Relaxed structures: F-43m AlAs(100) on I-42d SiO2(110)

8 cells of AlAs(100) on 5 of SiO2(110), with [001] along [3-3-1]; the film is strained by +1.8% and −3.6% in the plane and +0.9% along its normal. The learned potential PET-MAD placed the film on the substrate, for up to three pairs of terminations. DFT then relaxed up to 6 Å on each side of the interface, with the rest of the substrate held and the rest of the film rigid, and the same atoms of each slab alone.

The interface (56 Al, 56 As, 110 O and 55 Si atoms), relaxed in r2SCAN+rVV10:
277
Lattice="4.4754 10.0349 0 -10.3247 5.0174 0 0 0 53.76" pbc="T T F"
O 0.726 2.079 7.218
O -4.574 7.096 7.218
O 0.452 7.096 7.218
O -4.848 12.114 7.218
O 0.177 12.114 7.218
Si -3.119 2.477 8.074
Si -8.419 7.495 8.074
Si -3.394 7.495 8.074
Si 1.631 7.495 8.074
Si -3.669 12.512 8.074
O -7.555 3.944 8.353
O -2.53 3.944 8.353
O -7.83 8.961 8.353
O -2.805 8.961 8.353
O 2.22 8.961 8.353
O -2.291 1.488 9.04
O -7.591 6.505 9.04
O -2.566 6.505 9.04
O 2.459 6.505 9.04
O -2.841 11.522 9.04
Si -7.795 4.988 9.563
Si -2.771 4.988 9.563
Si -8.07 10.005 9.563
Si -3.045 10.005 9.563
Si 1.98 10.005 9.563
O -9.3 4.742 10.095
O -4.275 4.742 10.095
O 0.75 4.742 10.095
O -4.549 9.76 10.095
O 0.476 9.76 10.095
O -6.785 4.736 10.791
O -1.76 4.736 10.791
O -7.06 9.754 10.791
O -2.035 9.754 10.791
O 2.99 9.754 10.791
Si -10.313 5.017 11.317
Si -5.288 5.017 11.317
Si -0.263 5.017 11.317
Si -5.563 10.035 11.317
Si -0.538 10.035 11.317
O 0.188 1.528 11.805
O -5.112 6.546 11.805
O -0.087 6.546 11.805
O -5.386 11.563 11.805
O -0.362 11.563 11.805
O -4.975 4.034 12.556
O 0.05 4.034 12.556
O -5.25 9.051 12.556
O -0.225 9.051 12.556
O -5.524 14.069 12.556
Si -5.162 2.509 13.047
Si -0.137 2.509 13.047
Si -5.437 7.526 13.047
Si -0.412 7.526 13.047
Si -5.712 12.544 13.047
O -1.65 2.238 13.537
O -6.95 7.256 13.537
O -1.925 7.255 13.537
O 3.1 7.255 13.537
O -2.199 12.273 13.537
O -4.162 2.238 14.283
O 0.863 2.238 14.283
O -4.437 7.255 14.283
O 0.588 7.255 14.283
O -4.712 12.273 14.283
Si -2.65 2.509 14.774
Si -7.95 7.526 14.774
Si -2.925 7.526 14.774
Si 2.1 7.526 14.774
Si -3.199 12.544 14.774
O -7.487 4.034 15.265
O -2.462 4.034 15.265
O -7.762 9.051 15.265
O -2.737 9.051 15.265
O 2.288 9.051 15.265
O -2.325 1.525 16.01
O -7.625 6.543 16.01
O -2.6 6.543 16.01
O 2.425 6.542 16.01
O -2.874 11.56 16.01
Si -7.812 5.017 16.501
Si -2.787 5.017 16.501
Si 2.238 5.017 16.501
Si -3.062 10.035 16.501
Si 1.963 10.035 16.501
O -9.325 4.747 16.992
O -4.3 4.747 16.992
O 0.725 4.747 16.992
O -4.574 9.764 16.992
O 0.45 9.764 16.992
O -6.812 4.747 17.738
O -1.787 4.747 17.738
O -7.087 9.764 17.738
O -2.062 9.764 17.738
O 2.963 9.764 17.738
Si 0 0 18.229
Si -5.3 5.017 18.229
Si -0.275 5.017 18.229
Si -5.574 10.035 18.229
Si -0.55 10.035 18.229
O 0.188 1.525 18.72
O -5.112 6.543 18.72
O -0.087 6.542 18.72
O -5.387 11.56 18.72
O -0.362 11.56 18.72
O -4.975 4.034 19.465
O 0.05 4.034 19.465
O -5.25 9.051 19.465
O -0.225 9.051 19.465
O -5.524 14.069 19.465
Si -5.162 2.509 19.956
Si -0.137 2.509 19.956
Si -5.437 7.526 19.956
Si -0.412 7.526 19.956
Si -5.712 12.544 19.956
O -1.702 2.276 20.268
O -1.897 7.084 20.44
O -2.246 12.481 20.355
O 3.117 7.342 20.535
O -6.935 7.332 20.578
O -4.181 2.078 21.169
O 0.829 2.297 21.211
O 0.577 7.208 21.18
O -4.413 7.257 21.17
O -4.67 12.236 21.189
Si -2.656 2.474 21.547
Si -2.889 7.399 21.678
Si 2.043 7.554 21.732
Si -3.151 12.528 21.685
Si -8.007 7.587 21.772
O -2.728 4.026 21.966
O -2.491 8.908 22.073
O 1.985 9.091 22.234
O -7.66 3.941 22.433
O -7.858 9.055 22.421
O -1.967 1.58 22.702
O -2.372 11.523 22.691
O -2.758 6.408 22.964
O -7.878 6.522 22.974
O 2.383 6.583 22.96
Si -2.573 10.007 23.245
Si -2.641 4.84 23.351
Si 2.254 10.181 23.39
Si -7.581 5.077 23.559
Si -7.881 10.138 23.636
O -4.145 10.075 23.619
O -1.201 4.5 23.962
O -6.145 5.202 24.245
O 3.584 9.639 24.163
O -1.441 9.594 24.331
O -3.77 4.282 24.398
O 1.017 10.52 24.363
O -6.552 10.058 24.54
O -5.289 12.35 24.561
O 1.224 4.864 24.655
O -8.681 4.754 24.771
Si -5.079 10.695 24.791
Si -5.584 13.872 24.931
Si -0.25 4.584 25.253
Si -4.981 4.866 25.305
Si -0.126 9.843 25.312
As 1.226 7.987 26.009
O -4.406 6.082 26.18
O -0.861 5.609 26.324
As -0.036 2.51 26.368
O -0.682 10.84 26.452
As -4.143 9.741 26.605
O -5.744 14.123 26.583
Al -8.874 5.337 26.94
As -6.549 4.359 27.243
Al -0.244 6.791 27.485
Al -2.033 10.571 27.533
Al 3.042 8.56 27.559
Al -1.905 2.415 27.94
Al -4.664 5.89 27.896
Al -6.167 9.505 27.896
Al -8.681 8.534 27.989
As -1.262 8.696 28.94
As -2.387 12.599 28.929
As -3.291 4.117 28.992
As -6.449 11.714 29.019
As 2.464 10.348 29.104
As 0.421 5.24 29.235
As -8.641 6.374 29.204
As -5.027 7.784 29.297
Al 0.532 9.548 30.42
Al -4.487 12.242 30.367
Al -5.1 3.269 30.49
Al -0.179 0.854 30.634
Al -1.5 4.697 30.582
Al 2.207 5.971 30.644
Al -3.044 8.371 30.553
Al -6.776 6.955 30.676
As -3.76 10.34 31.869
As -0.036 11.428 31.922
As -5.212 14.009 31.942
As -0.858 2.772 31.975
As -5.944 5.085 31.968
As -2.31 6.522 31.983
As 1.383 7.818 31.975
As -7.455 8.977 31.957
Al -2.682 2.099 33.407
Al 1.018 3.353 33.407
Al -7.844 4.607 33.407
Al -4.144 5.862 33.407
Al -0.444 7.116 33.407
Al 3.256 8.37 33.407
Al -5.607 9.625 33.407
Al -1.907 10.879 33.407
As -3.413 3.98 34.811
As 0.287 5.235 34.811
As -8.575 6.489 34.811
As -4.875 7.743 34.811
As -1.175 8.998 34.811
As 2.525 10.252 34.811
As -6.337 11.506 34.811
As -2.637 12.761 34.811
Al -0.101 0.844 36.267
Al -5.263 3.353 36.267
Al -1.563 4.607 36.267
Al 2.137 5.862 36.267
Al -6.726 7.116 36.267
Al -3.026 8.37 36.267
Al 0.675 9.625 36.267
Al -4.488 12.133 36.267
As -0.832 2.726 37.671
As -5.994 5.235 37.671
As -2.294 6.489 37.671
As 1.406 7.743 37.671
As -7.456 8.998 37.671
As -3.756 10.252 37.671
As -0.056 11.506 37.671
As -5.218 14.015 37.671
Al -2.682 2.099 39.128
Al 1.018 3.353 39.128
Al -7.844 4.607 39.128
Al -4.144 5.862 39.128
Al -0.444 7.116 39.128
Al 3.256 8.37 39.128
Al -5.607 9.625 39.128
Al -1.907 10.879 39.128
As -3.413 3.98 40.532
As 0.287 5.235 40.532
As -8.575 6.489 40.532
As -4.875 7.743 40.532
As -1.175 8.998 40.532
As 2.525 10.252 40.532
As -6.337 11.506 40.532
As -2.637 12.761 40.532
Al -0.074 0.845 41.983
Al -5.237 3.353 41.983
Al -1.591 4.615 41.983
Al 2.163 5.862 41.983
Al -6.753 7.123 41.983
Al -2.999 8.371 41.983
Al 0.647 9.632 41.983
Al -4.516 12.141 41.983
As -0.829 2.729 43.365
As -5.992 5.238 43.365
As -2.299 6.491 43.43
As 1.408 7.747 43.365
As -7.462 9 43.43
As -3.754 10.255 43.365
As -0.061 11.509 43.43
As -5.224 14.017 43.43
Al -2.486 1.609 44.747
Al -7.648 4.117 44.747
Al -0.248 6.626 44.747
Al -5.41 9.135 44.747
Al 0.819 3.852 44.757
Al -4.344 6.361 44.757
Al 3.056 8.87 44.757
Al -2.106 11.378 44.757
As 0.289 5.245 46.543
As -4.873 7.753 46.543
As 2.527 10.262 46.543
As -2.636 12.771 46.543

The strained slab of F-43m AlAs(100) alone (56 Al and 56 As atoms), relaxed in r2SCAN+rVV10:
112
Lattice="4.4754 10.0349 0 -10.3247 5.0174 0 0 0 33.6" pbc="T T F"
As -0.858 2.785 6.511
As -5.969 5.154 6.511
As 1.43 7.658 6.511
As -3.782 10.311 6.511
Al -2.214 2.264 8.301
Al 0.536 3.202 8.3
Al -7.368 4.753 8.3
Al -4.619 5.692 8.301
Al 0.03 7.259 8.299
Al 2.78 8.199 8.301
Al -5.139 9.791 8.301
Al -2.389 10.729 8.3
As -3.415 3.979 9.608
As -8.577 6.486 9.586
As -4.879 7.742 9.642
As -1.177 8.995 9.585
As 2.52 10.249 9.641
As -6.34 11.505 9.609
As 0.283 5.231 9.663
As -2.641 12.758 9.663
Al -0.086 0.824 11.092
Al -5.249 3.338 11.106
Al -1.582 4.617 11.108
Al 2.15 5.847 11.106
Al -6.746 7.131 11.094
Al -3.01 8.351 11.092
Al 0.653 9.639 11.094
Al -4.506 12.143 11.108
As -0.831 2.718 12.492
As -5.997 5.238 12.492
As -2.296 6.489 12.51
As 1.403 7.747 12.492
As -7.458 8.995 12.51
As -3.756 10.244 12.492
As -0.057 11.504 12.51
As -5.221 14.015 12.509
Al -2.683 2.098 13.955
Al 1.017 3.352 13.955
Al -7.846 4.606 13.955
Al -4.146 5.861 13.955
Al -0.446 7.115 13.955
Al 3.254 8.369 13.955
Al -5.608 9.624 13.955
Al -1.908 10.878 13.955
As -3.414 3.979 15.359
As 0.286 5.234 15.359
As -8.576 6.488 15.359
As -4.876 7.742 15.359
As -1.176 8.997 15.359
As 2.524 10.251 15.359
As -6.339 11.505 15.359
As -2.639 12.76 15.359
Al -0.102 0.843 16.816
Al -5.264 3.352 16.816
Al -1.564 4.606 16.816
Al 2.136 5.861 16.816
Al -6.727 7.115 16.816
Al -3.027 8.369 16.816
Al 0.673 9.624 16.816
Al -4.489 12.132 16.816
As -0.833 2.725 18.22
As -5.995 5.234 18.22
As -2.295 6.488 18.22
As 1.405 7.742 18.22
As -7.457 8.997 18.22
As -3.757 10.251 18.22
As -0.057 11.505 18.22
As -5.22 14.014 18.22
Al -2.683 2.098 19.676
Al 1.017 3.352 19.676
Al -7.846 4.606 19.676
Al -4.146 5.861 19.676
Al -0.446 7.115 19.676
Al 3.254 8.369 19.676
Al -5.608 9.624 19.676
Al -1.908 10.878 19.676
As -3.414 3.979 21.08
As 0.286 5.234 21.08
As -8.576 6.488 21.08
As -4.876 7.742 21.08
As -1.176 8.997 21.08
As 2.524 10.251 21.08
As -6.339 11.505 21.08
As -2.639 12.76 21.08
Al -0.076 0.843 22.531
Al -5.238 3.352 22.531
Al -1.592 4.614 22.532
Al 2.162 5.861 22.531
Al -6.755 7.122 22.532
Al -3 8.37 22.531
Al 0.645 9.631 22.532
Al -4.517 12.14 22.532
As -0.831 2.728 23.913
As -5.993 5.237 23.913
As 1.407 7.745 23.913
As -3.755 10.254 23.913
As -2.3 6.49 23.978
As -7.463 8.999 23.978
As -0.063 11.508 23.978
As -5.225 14.016 23.978
Al -2.487 1.607 25.295
Al 0.817 3.851 25.305
Al -7.65 4.116 25.295
Al -4.345 6.36 25.305
Al -0.249 6.625 25.295
Al 3.055 8.869 25.305
Al -5.412 9.133 25.295
Al -2.107 11.377 25.305
As 0.288 5.244 27.091
As -4.875 7.752 27.091
As 2.525 10.261 27.091
As -2.637 12.77 27.091

The interface (56 Al, 56 As, 110 O and 55 Si atoms), relaxed in r2SCAN+rVV10:
277
Lattice="4.4754 10.0349 0 -10.3247 5.0174 0 0 0 50.4" pbc="T T F"
O 0.726 2.079 6.544
O -4.574 7.096 6.544
O 0.452 7.096 6.544
O -4.848 12.114 6.544
O 0.177 12.114 6.544
Si -3.119 2.477 7.399
Si -8.419 7.495 7.399
Si -3.394 7.495 7.399
Si 1.631 7.495 7.399
Si -3.669 12.512 7.399
O -7.555 3.944 7.678
O -2.53 3.944 7.678
O -7.83 8.961 7.678
O -2.805 8.961 7.678
O 2.22 8.961 7.678
O -2.291 1.488 8.366
O -7.591 6.505 8.366
O -2.566 6.505 8.366
O 2.459 6.505 8.366
O -2.841 11.522 8.366
Si -7.795 4.988 8.889
Si -2.771 4.988 8.889
Si -8.07 10.005 8.889
Si -3.045 10.005 8.889
Si 1.98 10.005 8.889
O -9.3 4.742 9.421
O -4.275 4.742 9.421
O 0.75 4.742 9.421
O -4.549 9.76 9.421
O 0.476 9.76 9.421
O -6.785 4.736 10.116
O -1.76 4.736 10.116
O -7.06 9.754 10.116
O -2.035 9.754 10.116
O 2.99 9.754 10.116
Si -10.313 5.017 10.642
Si -5.288 5.017 10.642
Si -0.263 5.017 10.642
Si -5.563 10.035 10.642
Si -0.538 10.035 10.642
O 0.188 1.528 11.13
O -5.112 6.546 11.13
O -0.087 6.546 11.13
O -5.386 11.563 11.13
O -0.362 11.563 11.13
O -4.975 4.034 11.881
O 0.05 4.034 11.881
O -5.25 9.051 11.881
O -0.225 9.051 11.881
O -5.524 14.069 11.881
Si -5.162 2.509 12.372
Si -0.137 2.509 12.372
Si -5.437 7.526 12.372
Si -0.412 7.526 12.372
Si -5.712 12.544 12.372
O -1.65 2.238 12.863
O -6.95 7.256 12.863
O -1.925 7.255 12.863
O 3.1 7.255 12.863
O -2.199 12.273 12.863
O -4.162 2.238 13.609
O 0.863 2.238 13.609
O -4.437 7.255 13.609
O 0.588 7.255 13.609
O -4.712 12.273 13.609
Si -2.65 2.509 14.1
Si -7.95 7.526 14.1
Si -2.925 7.526 14.1
Si 2.1 7.526 14.1
Si -3.199 12.544 14.1
O -7.487 4.034 14.591
O -2.462 4.034 14.591
O -7.762 9.051 14.591
O -2.737 9.051 14.591
O 2.288 9.051 14.591
O -2.325 1.525 15.336
O -7.625 6.543 15.336
O -2.6 6.543 15.336
O 2.425 6.542 15.336
O -2.874 11.56 15.336
Si -7.812 5.017 15.827
Si -2.787 5.017 15.827
Si 2.238 5.017 15.827
Si -3.062 10.035 15.827
Si 1.963 10.035 15.827
O -9.325 4.747 16.318
O -4.3 4.747 16.318
O 0.725 4.747 16.318
O -4.574 9.764 16.318
O 0.45 9.764 16.318
O -6.812 4.747 17.063
O -1.787 4.747 17.063
O -7.087 9.764 17.063
O -2.062 9.764 17.063
O 2.963 9.764 17.063
Si 0 0 17.554
Si -5.3 5.017 17.554
Si -0.275 5.017 17.554
Si -5.574 10.035 17.554
Si -0.55 10.035 17.554
O 0.188 1.525 18.045
O -5.112 6.543 18.045
O -0.087 6.542 18.045
O -5.387 11.56 18.045
O -0.362 11.56 18.045
O -4.975 4.034 18.791
O 0.05 4.034 18.791
O -5.25 9.051 18.791
O -0.225 9.051 18.791
O -5.524 14.069 18.791
Si -5.162 2.509 19.282
Si -0.137 2.509 19.282
Si -5.437 7.526 19.282
Si -0.412 7.526 19.282
Si -5.712 12.544 19.282
O -1.981 7.271 19.514
O -2.207 12.143 19.661
O 3.074 7.395 19.794
O -1.623 2.325 19.936
O -6.891 7.185 19.896
O 0.901 2.216 20.493
O -4.179 2.272 20.543
O 0.549 7.147 20.518
O -4.376 7.343 20.514
O -4.734 12.275 20.499
Si -2.814 7.555 20.852
Si -3.192 12.448 20.895
Si -2.695 2.491 21.148
Si -7.942 7.331 21.13
Si 2.051 7.436 21.051
O -2.385 9.04 21.337
O -7.285 3.9 21.356
O -7.708 8.776 21.807
O 1.954 8.884 21.768
O -2.605 3.93 21.878
O -2.221 6.527 21.932
O 2.586 6.368 22.122
O -3.039 11.437 22.106
O -2.464 1.383 22.31
O -7.768 6.213 22.287
Si -2.691 9.975 22.612
Si -7.547 4.668 22.749
Si -2.578 5.248 22.809
Si -7.734 9.965 22.886
Si 2.125 9.953 22.942
O -4.008 5.629 23.445
O -3.872 9.179 23.404
O -4.367 13.992 23.442
O -1.374 10.278 23.507
O -6.244 4.495 23.704
O 1.203 4.883 23.724
O 3.5 9.703 23.685
O -0.02 7.317 23.776
O -6.43 9.879 23.835
O -1.426 5.042 23.961
O 0.955 9.833 24.172
Si 0.001 5.783 24.312
Si -4.92 9.932 24.415
O -4.213 2.409 24.462
Si -5.239 5.535 24.492
Si -0.338 10.968 24.528
Si -5.455 14.591 24.515
O -4.28 11.406 24.551
O -6.222 6.718 24.936
O -9.279 5.932 24.954
Al 0.144 8.387 25.151
Al -3.135 3.037 25.72
Al -7.78 6.356 25.75
Al -4.294 11.876 26.218
As -3.767 5.215 26.468
As -6.203 13.295 26.511
As -1.695 1.434 26.585
As 0.306 6.419 26.584
As -0.878 10.176 26.605
As -7.226 3.96 26.68
As -8.564 8.362 26.697
As -4.83 9.319 26.654
Al -1.734 6.065 27.919
Al 2.27 7.255 27.9
Al -0.019 2.459 28.032
Al -2.936 9.861 28.001
Al -6.722 8.609 28.112
Al 0.941 11.031 28.083
Al -5.411 4.583 28.156
Al -4.54 13.854 28.265
As -0.906 4.284 29.432
As -5.949 6.653 29.438
As -2.284 7.967 29.401
As 1.48 9.072 29.424
As -3.739 11.76 29.446
As -4.484 2.797 29.512
As -7.369 10.52 29.487
As -9.73 5.651 29.608
Al -2.669 3.57 30.935
Al 1.022 4.858 30.876
Al -4.134 7.322 30.909
Al -0.412 8.566 30.898
Al 3.257 9.826 30.944
Al -5.549 11.111 30.949
Al -1.895 12.338 30.943
Al -7.782 6.108 30.951
As -1.927 1.691 32.33
As -7.089 4.199 32.33
As -3.389 5.454 32.33
As 0.311 6.708 32.33
As -8.552 7.962 32.33
As -4.852 9.217 32.33
As -1.152 10.471 32.33
As -6.314 12.98 32.33
Al -0.078 2.318 33.786
Al -5.24 4.826 33.786
Al -1.54 6.081 33.786
Al 2.16 7.335 33.786
Al -6.702 8.589 33.786
Al -3.002 9.844 33.786
Al 0.698 11.098 33.786
Al -4.464 13.607 33.786
As -4.508 2.945 35.19
As -0.808 4.199 35.19
As -9.671 5.454 35.19
As -5.971 6.708 35.19
As -2.271 7.962 35.19
As 1.429 9.217 35.19
As -7.433 10.471 35.19
As -3.733 11.725 35.19
Al -2.659 3.572 36.647
Al 1.041 4.826 36.647
Al -7.821 6.081 36.647
Al -4.121 7.335 36.647
Al -0.421 8.589 36.647
Al 3.279 9.844 36.647
Al -5.583 11.098 36.647
Al -1.883 12.352 36.647
As -1.927 1.691 38.051
As -7.089 4.199 38.051
As -3.389 5.454 38.051
As 0.311 6.708 38.051
As -8.552 7.962 38.051
As -4.852 9.217 38.051
As -1.152 10.471 38.051
As -6.314 12.98 38.051
Al -0.078 2.318 39.507
Al -5.24 4.826 39.507
Al -1.54 6.081 39.507
Al 2.16 7.335 39.507
Al -6.702 8.589 39.507
Al -3.002 9.844 39.507
Al 0.698 11.098 39.507
Al -4.464 13.607 39.507
As -4.508 2.93 40.906
As -0.812 4.213 40.905
As -9.67 5.439 40.906
As -5.974 6.722 40.905
As -2.27 7.948 40.906
As 1.426 9.231 40.905
As -7.432 10.457 40.906
As -3.737 11.739 40.905
Al -2.66 3.573 42.384
Al 1.039 4.826 42.398
Al -7.823 6.082 42.384
Al -4.124 7.334 42.398
Al -0.423 8.591 42.384
Al 3.276 9.843 42.398
Al -5.585 11.099 42.384
Al -1.886 12.352 42.398
Al -1.543 6.083 43.76
Al -6.706 8.592 43.76
Al 0.695 11.101 43.76
Al -4.468 13.61 43.76
As -1.624 1.813 43.857
As -6.786 4.321 43.857
As -3.698 5.332 43.854
As 0.614 6.83 43.857
As -8.86 7.84 43.854
As -4.548 9.339 43.857
As -1.46 10.349 43.854
As -6.623 12.858 43.854

The strained slab of F-43m AlAs(100) alone (56 Al and 56 As atoms), relaxed in r2SCAN+rVV10:
112
Lattice="4.4754 10.0349 0 -10.3247 5.0174 0 0 0 30.72" pbc="T T F"
As -1.85 1.443 6.681
As -7.013 3.951 6.681
As -3.478 5.722 6.682
As 0.388 6.46 6.681
As -8.641 8.229 6.681
As -4.775 8.969 6.681
As -1.24 10.739 6.682
As -6.403 13.248 6.681
Al -2.664 3.582 6.798
Al -7.827 6.09 6.804
Al -0.427 8.6 6.8
Al -5.59 11.108 6.796
Al -0.083 2.327 8.197
Al -5.245 4.835 8.197
Al -1.544 6.09 8.22
Al 2.155 7.344 8.197
Al -6.708 8.599 8.22
Al -3.008 9.854 8.197
Al 0.694 11.108 8.22
Al -4.469 13.615 8.22
As -4.505 2.963 9.641
As -0.821 4.2 9.642
As -9.667 5.471 9.64
As -5.983 6.708 9.641
As -2.268 7.981 9.64
As 1.417 9.217 9.642
As -7.43 10.489 9.641
As -3.745 11.725 9.642
Al -2.663 3.582 11.103
Al 1.037 4.836 11.091
Al -7.826 6.09 11.103
Al -4.125 7.345 11.09
Al -0.426 8.599 11.103
Al 3.275 9.853 11.091
Al -5.588 11.108 11.103
Al -1.887 12.362 11.091
As -1.93 1.701 12.497
As -7.093 4.209 12.497
As -3.393 5.464 12.497
As 0.307 6.718 12.497
As -8.555 7.973 12.497
As -4.855 9.227 12.497
As -1.155 10.481 12.497
As -6.317 12.99 12.497
Al -0.081 2.328 13.953
Al -5.243 4.837 13.953
Al -1.543 6.091 13.953
Al 2.157 7.345 13.953
Al -6.705 8.6 13.953
Al -3.005 9.854 13.953
Al 0.695 11.108 13.953
Al -4.468 13.617 13.953
As -4.511 2.955 15.358
As -0.811 4.209 15.358
As -9.674 5.464 15.358
As -5.974 6.718 15.358
As -2.274 7.973 15.358
As 1.426 9.227 15.358
As -7.436 10.481 15.358
As -3.736 11.735 15.358
Al -2.662 3.582 16.814
Al 1.038 4.837 16.814
Al -7.824 6.091 16.814
Al -4.124 7.345 16.814
Al -0.424 8.6 16.814
Al 3.276 9.854 16.814
Al -5.587 11.108 16.814
Al -1.887 12.363 16.814
As -1.93 1.701 18.218
As -7.093 4.209 18.218
As -3.393 5.464 18.218
As 0.307 6.718 18.218
As -8.555 7.973 18.218
As -4.855 9.227 18.218
As -1.155 10.481 18.218
As -6.317 12.99 18.218
Al -0.081 2.328 19.675
Al -5.243 4.837 19.675
Al -1.543 6.091 19.675
Al 2.157 7.345 19.675
Al -6.705 8.6 19.675
Al -3.005 9.854 19.675
Al 0.695 11.108 19.675
Al -4.468 13.617 19.675
As -4.511 2.941 21.074
As -0.815 4.223 21.073
As -9.673 5.449 21.074
As -5.978 6.732 21.073
As -2.273 7.958 21.074
As 1.422 9.241 21.073
As -7.435 10.467 21.074
As -3.74 11.749 21.073
Al -2.664 3.583 22.552
Al 1.035 4.836 22.566
Al -7.826 6.092 22.552
Al -4.127 7.344 22.566
Al -0.426 8.601 22.552
Al 3.273 9.853 22.566
Al -5.588 11.109 22.552
Al -1.889 12.362 22.566
Al -1.546 6.094 23.927
Al -6.709 8.602 23.927
Al 0.691 11.111 23.927
Al -4.471 13.62 23.927
As -1.627 1.823 24.024
As -6.789 4.331 24.024
As -3.701 5.342 24.021
As 0.611 6.84 24.024
As -8.864 7.85 24.021
As -4.551 9.349 24.024
As -1.464 10.359 24.021
As -6.626 12.868 24.021
